Relaxed structures: amorphous Zn49In38Sn13 oxide

A learned potential made each cell by melting and quenching, and DFT then relaxed it at 0 K.

A cell of the glass, with its volume free (In16O57Sn6Zn21), relaxed in r2SCAN+rVV10:
100
Lattice="10.7132 0 0 0 10.7132 0 0 0 10.7132" pbc="T T T"
Zn 9.536 9.095 0.019
O 0.311 1.918 0.245
In 6.822 10.656 0.219
Zn 7.056 3.478 0.389
O 7.647 8.785 0.595
O 6.36 5.429 0.834
In 1.646 3.512 0.99
In 4.006 1.311 1.125
O 7.926 1.511 1.117
O 3.328 5 1.223
Zn 9.819 1.043 1.489
O 1.147 7.236 1.534
O 10.312 9.883 1.513
O 5.414 2.929 1.598
O 3.562 8.549 1.686
Sn 1.534 9.319 1.756
O 5.542 0.244 2.062
O 0.059 4.333 2.075
O 8.588 6.739 2.059
Zn 3.262 6.726 2.194
O 2.46 0.357 2.298
Zn 7.831 8.573 2.528
O 2.859 2.855 2.634
Zn 6.747 1.778 2.724
In 10.486 6.222 2.746
Sn 4.427 4.191 2.784
Zn 7.078 5.656 2.763
O 7.697 3.715 2.989
Zn 9.67 3.257 3.211
O 5.095 6.062 3.156
Zn 4.475 9.68 3.167
O 10.583 1.493 3.284
O 6.194 8.811 3.579
O 1.084 9.128 3.704
Sn 1.893 1.551 3.906
O 2.503 5.846 3.896
O 8.712 9.339 4.119
Zn 10.303 10.33 4.374
O 6.763 1.446 4.617
O 3.634 0.815 4.749
O 4.897 3.69 4.696
O 10.509 6.744 4.729
O 7.327 6.089 4.825
In 1.812 7.572 4.814
Zn 7.052 10.241 4.829
In 5.481 7.341 4.914
O 3.701 8.681 4.891
In 7.442 3.805 5.064
O 9.568 3.833 5.071
O 1.584 3.121 5.181
O 0.952 0.509 5.491
In 3.076 4.552 5.518
In 8.631 7.672 5.511
Zn 5.067 1.823 5.552
Zn 10.54 5.272 6.12
In 2.718 10.242 6.144
O 6.748 8.623 6.206
O 8.892 1.147 6.331
In 10.593 2.348 6.298
O 4.424 6.286 6.484
O 1.74 8.383 6.795
O 9.614 9.184 6.753
O 1.775 5.611 6.888
O 7.087 4.001 7.07
O 9.506 6.642 7.216
O 3.74 3.498 7.308
O 5.613 1.279 7.362
O 10.052 4.046 7.654
In 5.385 4.905 7.882
Sn 3.072 7.107 7.87
Sn 8.802 10.69 7.889
O 3.103 0.28 8.022
Zn 8.455 5.177 8.089
Zn 6.516 8.115 8.061
Sn 10.658 8.091 8.096
O 0.907 2.178 8.204
Zn 6.999 2.376 8.177
Zn 5.059 10.345 8.229
In 2 4.052 8.388
O 4.473 8.415 8.642
Zn 4.209 2.061 8.663
O 6.86 6.365 8.706
O 7.185 9.855 8.778
O 8.468 1.583 9.11
O 3.681 5.577 9.082
O 1.54 7.425 9.127
O 10.362 9.996 9.083
In 1.507 0.678 9.491
O 5.67 3.39 9.47
In 9.961 3.083 9.55
O 9.728 7.346 9.895
O 0.901 4.58 10.049
O 8.484 4.456 10.086
O 4.888 0.11 10.185
O 2.947 2.295 10.272
Zn 0.718 6.417 10.545
Zn 3.862 9.071 10.461
Zn 4.748 4.964 10.604
O 2.065 9.773 10.579
In 7.886 6.52 10.659

A cell of the glass, with its volume free (In16O54Sn5Zn20), relaxed in r2SCAN+rVV10:
95
Lattice="10.7879 0 0 0 10.7879 0 0 0 10.7879" pbc="T T T"
In 10.483 9.618 0.021
Zn 7.382 7.303 0.443
O 1.347 0.062 0.516
Zn 9.376 4.627 0.541
O 5.065 2.843 0.684
Zn 3.224 4.073 0.886
O 2.1 5.824 0.904
In 6.324 4.566 1.158
O 6.46 8.924 1.16
O 4.383 0.008 1.426
O 1.986 2.536 1.377
O 3.251 8.202 1.589
O 7.715 0.837 1.651
O 7.989 5.915 1.7
O 9.897 9.023 1.878
In 5.795 1.51 2.134
O 4.374 5.039 2.214
Zn 8.005 9.836 2.199
In 2.533 0.654 2.287
O 9.781 3.851 2.328
Zn 8.534 2.293 2.604
Sn 2.849 6.431 2.638
In 4.905 8.975 2.58
O 6.779 3.286 2.871
O 4.065 1.876 3.447
Zn 8.693 5.268 3.366
In 0.53 3.138 3.485
O 1.133 1.188 3.723
Zn 3.893 3.784 3.68
O 1.436 7.553 3.677
Sn 10.303 8.328 3.687
O 2.101 4.745 3.754
O 5.806 10.435 3.798
O 4.352 7.377 3.855
O 8.464 9.346 4.049
O 3.03 10.158 4.174
O 9.246 1.945 4.365
O 9.782 6.588 4.461
Zn 6.543 3.505 4.811
Zn 2.828 8.366 4.886
Sn 4.533 0.733 5.1
O 8.027 4.717 5.148
O 0.048 9.631 5.074
Zn 9.306 0.252 5.203
O 4.823 4.392 5.235
Sn 1.519 0.134 5.413
In 6.813 9.518 5.429
O 0.27 3.669 5.549
O 6.092 1.819 5.628
In 1.462 5.405 5.709
In 5.054 6.404 5.708
O 6.772 7.514 5.723
Zn 9.154 3.221 5.869
O 3.003 6.886 6.085
O 2.923 1.349 6.206
In 8.572 6.58 6.181
O 4.906 10 6.406
O 0.135 0.901 6.703
O 7.986 10.697 6.68
Zn 1.359 2.535 6.92
O 1.981 9.486 7.032
O 2.467 4.11 7.136
Zn 4.38 3.943 7.172
Zn 6.846 1.455 7.429
O 0.56 6.22 7.427
O 9.403 8.353 7.384
O 8.414 2.765 7.617
O 5.494 5.591 7.619
Zn 0.057 9.727 7.575
Zn 2.025 7.575 7.674
Zn 3.68 10.101 7.936
O 8.433 5.829 8.054
O 5.69 2.92 8.186
Zn 9.757 1.728 8.43
In 8.102 9.606 8.551
In 7.151 4.406 8.73
O 0.673 2.51 8.946
In 1.517 4.738 8.99
O 2.892 6.361 8.99
In 9.949 6.911 8.978
O 6.526 0.037 9.057
Zn 4.846 6.674 9.072
O 9.86 10.709 9.13
O 3.571 0.698 9.424
O 4.178 8.635 9.361
O 0.802 8.325 9.568
Zn 4.752 2.332 9.679
O 2.993 3.435 9.83
O 10.64 5.314 10.098
O 8.707 8.3 10.149
Sn 1.949 1.699 10.256
O 6.095 6.046 10.386
In 5.228 10.063 10.443
O 7.811 3.757 10.595
In 2.504 7.632 10.572
